Relaxed surfaces of PdBiSe (P213)

Miller indices refer to the conventional cell with roughly a = 6.5 Å. A slab's termination, or an adsorbate's site, needn't be the most stable one. Unless it was free, the lattice is the bulk crystal's, which may come from another functional.

A (100) slab with H added as an adsorbate (8 Bi, 1 H, 8 Pd and 8 Se atoms), relaxed in r2SCAN with the first 12 atoms held:
25
Lattice="6.497 0 0 0 6.497 0 0 0 25.8709" pbc="T T F"
Bi 0.977 5.451 6.017
Se 2.5 2.329 6.085
Pd 3.339 6.494 6.88
Pd 0.233 3.066 7.051
Se 5.823 0.662 7.449
Bi 4.135 3.976 7.533
Bi 2.433 0.938 9.268
Se 0.826 4.165 9.333
Pd 6.446 0.057 10.006
Pd 3.203 3.449 10.121
Bi 5.691 2.549 10.873
Se 4.037 5.846 10.876
Se 2.474 2.59 12.504
Bi 0.826 5.768 12.481
Pd 3.295 0.191 13.254
Pd 0.073 3.287 13.384
Se 5.692 0.848 14.05
Bi 4.094 4.19 14.08
Bi 2.425 0.86 15.817
Se 0.724 4.039 15.879
Pd 6.355 0.057 16.426
Pd 3.193 3.379 16.507
Se 4.008 5.695 17.282
Bi 5.608 2.469 17.449
H 0.398 6.412 17.884

A (100) slab with H added as an adsorbate (8 Bi, 1 H, 8 Pd and 8 Se atoms), relaxed in r2SCAN with the first 12 atoms held:
25
Lattice="6.497 0 0 0 6.497 0 0 0 25.8709" pbc="T T F"
Bi 0.977 5.451 6.017
Se 2.5 2.329 6.085
Pd 3.339 6.494 6.88
Pd 0.233 3.066 7.051
Se 5.823 0.662 7.449
Bi 4.135 3.976 7.533
Bi 2.433 0.938 9.268
Se 0.826 4.165 9.333
Pd 6.446 0.057 10.006
Pd 3.203 3.449 10.121
Bi 5.691 2.549 10.873
Se 4.037 5.846 10.876
Se 2.466 2.616 12.527
Bi 0.81 5.784 12.488
Pd 3.328 0.167 13.179
Pd 0.036 3.307 13.392
Se 5.72 0.89 14.058
Bi 4.056 4.185 14.15
H 2.669 0.39 14.693
Se 0.542 4.033 15.969
Pd 6.057 6.449 16.432
Bi 2.124 0.912 16.528
Pd 3.036 3.432 16.61
Bi 5.391 2.365 17.474
Se 3.922 5.66 17.534

A (100) slab with CO added as an adsorbate (8 Bi, 1 C, 1 O, 8 Pd and 8 Se atoms), relaxed in r2SCAN with the first 12 atoms held:
26
Lattice="6.497 0 0 0 6.497 0 0 0 25.8709" pbc="T T F"
Bi 0.977 5.451 6.017
Se 2.5 2.329 6.085
Pd 3.339 6.494 6.88
Pd 0.233 3.066 7.051
Se 5.823 0.662 7.449
Bi 4.135 3.976 7.533
Bi 2.433 0.938 9.268
Se 0.826 4.165 9.333
Pd 6.446 0.057 10.006
Pd 3.203 3.449 10.121
Bi 5.691 2.549 10.873
Se 4.037 5.846 10.876
Se 2.476 2.595 12.508
Bi 0.827 5.781 12.494
Pd 3.329 0.195 13.245
Pd 0.068 3.293 13.377
Bi 4.085 4.189 14.074
Se 5.711 0.862 14.18
Bi 2.413 0.899 15.737
Se 0.634 4.049 15.87
Pd 6.308 0.062 16.54
Pd 3.07 3.428 16.491
Bi 5.434 2.586 17.434
Se 3.805 5.743 17.372
C 0.423 6.334 18.345
O 0.68 6.16 19.439

A (100) slab with CO added as an adsorbate (8 Bi, 1 C, 1 O, 8 Pd and 8 Se atoms), relaxed in r2SCAN with the first 12 atoms held:
26
Lattice="6.497 0 0 0 6.497 0 0 0 25.8709" pbc="T T F"
Bi 0.977 5.451 6.017
Se 2.5 2.329 6.085
Pd 3.339 6.494 6.88
Pd 0.233 3.066 7.051
Se 5.823 0.662 7.449
Bi 4.135 3.976 7.533
Bi 2.433 0.938 9.268
Se 0.826 4.165 9.333
Pd 6.446 0.057 10.006
Pd 3.203 3.449 10.121
Bi 5.691 2.549 10.873
Se 4.037 5.846 10.876
Se 2.474 2.604 12.527
Bi 0.823 5.783 12.48
Pd 3.298 0.189 13.261
Pd 0.038 3.304 13.372
Se 5.694 0.921 13.998
Bi 4.044 4.169 14.196
Bi 2.378 0.773 15.794
Se 0.661 4.018 15.829
Pd 6.278 6.405 16.281
Pd 3.11 3.326 16.711
Bi 5.618 2.281 17.335
Se 4.032 5.781 17.373
C 2.585 2.997 18.595
O 2.391 2.915 19.712

A (100) slab (8 Bi, 8 Pd and 8 Se atoms), relaxed in r2SCAN with the first 12 atoms held:
24
Lattice="6.497 0 0 0 6.497 0 0 0 25.8709" pbc="T T F"
Bi 0.977 5.451 6.017
Se 2.5 2.329 6.085
Pd 3.339 6.494 6.88
Pd 0.233 3.066 7.051
Se 5.823 0.662 7.449
Bi 4.135 3.976 7.533
Bi 2.433 0.938 9.268
Se 0.826 4.165 9.333
Pd 6.446 0.057 10.006
Pd 3.203 3.449 10.121
Bi 5.691 2.549 10.873
Se 4.037 5.846 10.876
Se 2.464 2.597 12.497
Bi 0.807 5.793 12.496
Pd 3.294 0.201 13.247
Pd 0.05 3.302 13.364
Se 5.673 0.911 14.038
Bi 4.066 4.187 14.107
Bi 2.361 0.722 15.834
Se 0.67 3.909 15.917
Pd 6.262 6.314 16.313
Pd 3.152 3.239 16.49
Se 3.998 5.574 17.283
Bi 5.516 2.198 17.353
